Relaxed surfaces of Rh7Sn (Fm-3m)

Miller indices refer to the conventional cell with roughly a = 7.8 Å. A slab's termination, or an adsorbate's site, needn't be the most stable one. Unless it was free, the lattice is the bulk crystal's, which may come from another functional.

A (111) slab (14 Rh and 2 Sn atoms), relaxed in RPBE with the first 8 atoms held:
16
Lattice="5.5392 0 0 -2.7696 4.7971 0 0 0 21.1241" pbc="T T F"
Sn 2.77 1.599 5.69
Rh 0 1.605 6.013
Rh -1.379 3.994 6.013
Rh 1.379 3.994 6.013
Rh 1.385 0.8 8.181
Rh 4.154 0.8 8.181
Rh 0 3.198 8.181
Rh 2.77 3.198 8.181
Sn 0 0 10.434
Rh -1.381 2.401 10.401
Rh 1.381 2.401 10.401
Rh 0 4.792 10.401
Rh 0 1.616 12.624
Rh 2.77 1.599 12.58
Rh -1.37 3.989 12.624
Rh 1.37 3.989 12.624

A (111) slab (14 Rh and 2 Sn atoms), relaxed in RPBE with the first 8 atoms held:
16
Lattice="5.5392 0 0 -2.7696 4.7971 0 0 0 21.1241" pbc="T T F"
Rh 0 1.612 5.97
Rh 2.77 1.599 6.008
Rh -1.374 3.991 5.97
Rh 1.374 3.991 5.97
Sn 0 0 8.181
Rh 2.77 0 8.181
Rh -1.385 2.399 8.181
Rh 1.385 2.399 8.181
Rh 1.409 0.813 10.42
Rh 4.131 0.813 10.42
Rh 0 3.198 10.382
Rh 2.77 3.171 10.42
Rh 0 1.607 12.578
Rh -1.378 3.994 12.578
Rh 1.378 3.994 12.578
Sn 2.77 1.599 12.926

A (111) slab with CO added as an adsorbate (1 C, 1 O, 14 Rh and 2 Sn atoms), relaxed in RPBE with the first 8 atoms held:
18
Lattice="5.5392 0 0 -2.7696 4.7971 0 0 0 21.1241" pbc="T T F"
Sn 2.77 1.599 5.69
Rh 0 1.605 6.013
Rh -1.379 3.994 6.013
Rh 1.379 3.994 6.013
Rh 1.385 0.8 8.181
Rh 4.154 0.8 8.181
Rh 0 3.198 8.181
Rh 2.77 3.198 8.181
Sn 0 0 10.417
Rh 2.769 0 10.432
Rh 1.385 2.398 10.432
Rh 4.153 2.398 10.431
Rh -0.002 1.602 12.617
Rh -1.383 3.994 12.617
Rh 1.379 3.994 12.618
Rh 2.769 1.598 12.774
C 2.759 1.593 14.613
O 2.758 1.592 15.775

A (111) slab with CO added as an adsorbate (1 C, 1 O, 14 Rh and 2 Sn atoms), relaxed in RPBE with the first 8 atoms held:
18
Lattice="5.5392 0 0 -2.7696 4.7971 0 0 0 21.1241" pbc="T T F"
Rh 0 1.612 5.97
Rh 2.77 1.599 6.008
Rh -1.374 3.991 5.97
Rh 1.374 3.991 5.97
Sn 0 0 8.181
Rh 2.77 0 8.181
Rh -1.385 2.399 8.181
Rh 1.385 2.399 8.181
Rh 1.399 0.808 10.406
Rh 4.14 0.808 10.406
Rh 0 3.198 10.38
Rh 2.769 3.182 10.406
Rh -0.001 1.598 12.661
Rh -1.386 3.998 12.662
Rh 1.385 3.998 12.662
Sn 2.769 1.598 12.796
C -0.001 3.197 14.009
O -0.002 3.197 15.204

A (111) slab with CO added as an adsorbate (1 C, 1 O, 14 Rh and 2 Sn atoms), relaxed in RPBE with the first 8 atoms held:
18
Lattice="5.5392 0 0 -2.7696 4.7971 0 0 0 21.1241" pbc="T T F"
Sn 2.77 1.599 5.69
Rh 0 1.605 6.013
Rh -1.379 3.994 6.013
Rh 1.379 3.994 6.013
Rh 1.385 0.8 8.181
Rh 4.154 0.8 8.181
Rh 0 3.198 8.181
Rh 2.77 3.198 8.181
Rh 2.77 0.004 10.401
Rh 1.388 2.397 10.4
Rh 4.151 2.397 10.4
Sn 0 0 10.469
Rh 2.77 1.599 12.556
Rh 0 1.636 12.708
Rh -1.353 3.979 12.708
Rh 1.353 3.979 12.707
C 0 0 14.026
O 0.001 0.001 15.219

A (111) slab (21 Rh and 3 Sn atoms), relaxed in r2SCAN with the first 8 atoms held:
24
Lattice="5.459 0 0 -2.7295 4.7277 0 0 0 25.4832" pbc="T T F"
Rh 0 0 11.627
Rh 2.73 0 11.627
Rh -1.365 2.364 11.627
Rh 1.365 2.364 11.627
Rh 0 1.576 13.856
Sn 2.73 1.576 13.856
Rh -1.365 3.94 13.856
Rh 1.365 3.94 13.856
Rh 0 1.565 7.244
Rh -1.374 3.945 7.244
Rh 1.374 3.945 7.244
Rh 2.73 1.576 7.287
Rh 1.361 0.786 9.425
Rh 4.098 0.786 9.425
Sn 0 3.152 9.408
Rh 2.73 3.156 9.425
Rh 0 3.152 16.034
Rh 1.342 0.775 16.092
Rh 4.117 0.775 16.092
Rh 2.73 3.178 16.092
Rh -1.355 2.369 18.203
Rh 1.355 2.369 18.203
Rh 0 4.717 18.203
Sn 0 0 18.541

A (110) slab (28 Rh and 4 Sn atoms), relaxed in r2SCAN:
32
Lattice="5.459 0 0 0 7.7202 0 0 0 25.258" pbc="T T F"
Rh 1.373 1.974 7.402
Rh 4.086 1.974 7.402
Sn 2.73 7.553 8.292
Rh 0 0.056 8.622
Rh 0 3.836 8.631
Rh 2.73 3.841 8.675
Rh 1.367 5.818 9.829
Rh 4.092 5.818 9.829
Rh 1.378 1.903 9.959
Rh 4.081 1.903 9.959
Rh 2.73 0.012 11.209
Sn 0 3.887 11.285
Rh 2.73 3.864 11.313
Rh 0 7.718 11.317
Rh 1.359 1.942 12.646
Rh 4.1 1.942 12.646
Rh 1.371 5.803 12.612
Rh 4.088 5.803 12.612
Rh 0 0.004 13.945
Rh 2.73 3.857 13.941
Sn 2.73 0.027 13.973
Rh 0 3.872 14.049
Rh 1.351 5.763 15.299
Rh 4.108 5.763 15.299
Rh 1.362 1.958 15.429
Rh 4.097 1.958 15.429
Rh 2.73 3.916 16.636
Rh 0 7.701 16.583
Rh 2.73 7.696 16.627
Sn 0 3.693 16.966
Rh 1.357 5.834 17.856
Rh 4.102 5.834 17.856

A (331) slab (42 Rh and 6 Sn atoms), relaxed in r2SCAN with the first 16 atoms held:
48
Lattice="5.459 0 0 2.7295 11.8977 0 0 0 24.0813" pbc="T T F"
Rh 2.73 3.757 10.712
Sn 5.459 3.757 10.712
Rh 4.094 9.706 10.712
Rh 6.824 9.706 10.712
Rh 0 0 11.598
Rh 2.73 0 11.598
Rh 1.365 5.949 11.598
Rh 4.094 5.949 11.598
Rh 1.365 2.192 12.483
Rh 4.094 2.192 12.483
Sn 2.73 8.141 12.483
Rh 5.459 8.141 12.483
Rh 2.73 4.383 13.369
Rh 5.459 4.383 13.369
Rh 4.094 10.332 13.369
Rh 6.824 10.332 13.369
Sn 2.73 6.83 7.051
Rh 1.354 1.049 7.325
Rh 4.105 1.049 7.325
Rh 5.459 6.874 7.301
Rh 5.459 3.126 8.136
Rh 4.081 8.964 8.146
Rh 6.837 8.964 8.146
Rh 2.73 3.112 8.178
Sn 5.459 11.176 8.764
Rh 1.384 5.291 8.902
Rh 4.075 5.291 8.902
Rh 2.73 11.227 8.897
Rh 2.73 7.46 9.832
Rh 1.371 1.532 9.863
Rh 4.088 1.532 9.863
Rh 5.459 7.495 9.889
Rh 5.459 0.629 14.218
Sn 2.73 0.651 14.233
Rh 4.116 6.554 14.235
Rh 6.802 6.554 14.235
Rh 5.459 8.809 15.115
Rh 1.372 2.885 15.181
Rh 4.087 2.885 15.181
Rh 2.73 8.818 15.172
Rh 2.73 5.073 15.945
Rh 4.085 10.968 15.96
Rh 6.833 10.968 15.96
Sn 5.459 4.929 16.274
Rh 5.459 1.196 16.694
Rh 4.098 7.219 16.721
Rh 6.82 7.219 16.721
Rh 2.73 1.21 16.773

A (211) slab (49 Rh and 7 Sn atoms), relaxed in r2SCAN with the first 24 atoms held:
56
Lattice="5.459 0 0 0 13.3718 0 0 0 24.5832" pbc="T T F"
Rh 0 4.457 10.322
Rh 2.73 4.457 10.322
Sn 0 11.143 10.322
Rh 2.73 11.143 10.322
Rh 1.365 2.229 11.11
Rh 4.094 2.229 11.11
Rh 1.365 8.915 11.11
Rh 4.094 8.915 11.11
Rh 0 0 11.898
Rh 2.73 0 11.898
Rh 0 6.686 11.898
Sn 2.73 6.686 11.898
Rh 1.365 4.457 12.686
Rh 4.094 4.457 12.686
Rh 1.365 11.143 12.686
Rh 4.094 11.143 12.686
Sn 0 2.229 13.474
Rh 2.73 2.229 13.474
Rh 0 8.915 13.474
Rh 2.73 8.915 13.474
Rh 1.365 0 14.261
Rh 4.094 0 14.261
Rh 1.365 6.686 14.261
Rh 4.094 6.686 14.261
Sn 0 6.738 7.063
Rh 2.73 6.706 7.309
Rh 2.73 13.235 7.321
Rh 0 13.283 7.376
Rh 1.34 4.538 8.04
Rh 4.119 4.538 8.04
Rh 1.362 11.136 8.04
Rh 4.097 11.136 8.04
Sn 2.73 2.266 8.452
Rh 0 8.916 8.718
Rh 0 2.29 8.774
Rh 2.73 8.968 8.791
Rh 1.343 6.718 9.534
Rh 4.116 6.718 9.534
Rh 1.374 0.048 9.566
Rh 4.085 0.048 9.566
Rh 2.73 4.422 14.985
Rh 0 4.477 15.024
Rh 0 11.119 15.035
Sn 2.73 11.103 15.036
Rh 1.357 8.88 15.83
Rh 4.102 8.88 15.83
Rh 1.382 2.203 15.864
Rh 4.077 2.203 15.864
Rh 0 0.024 16.506
Rh 2.73 0.031 16.54
Rh 2.73 6.625 16.518
Sn 0 6.799 16.868
Rh 1.346 4.484 17.217
Rh 4.113 4.484 17.217
Rh 1.34 11.26 17.269
Rh 4.119 11.26 17.269
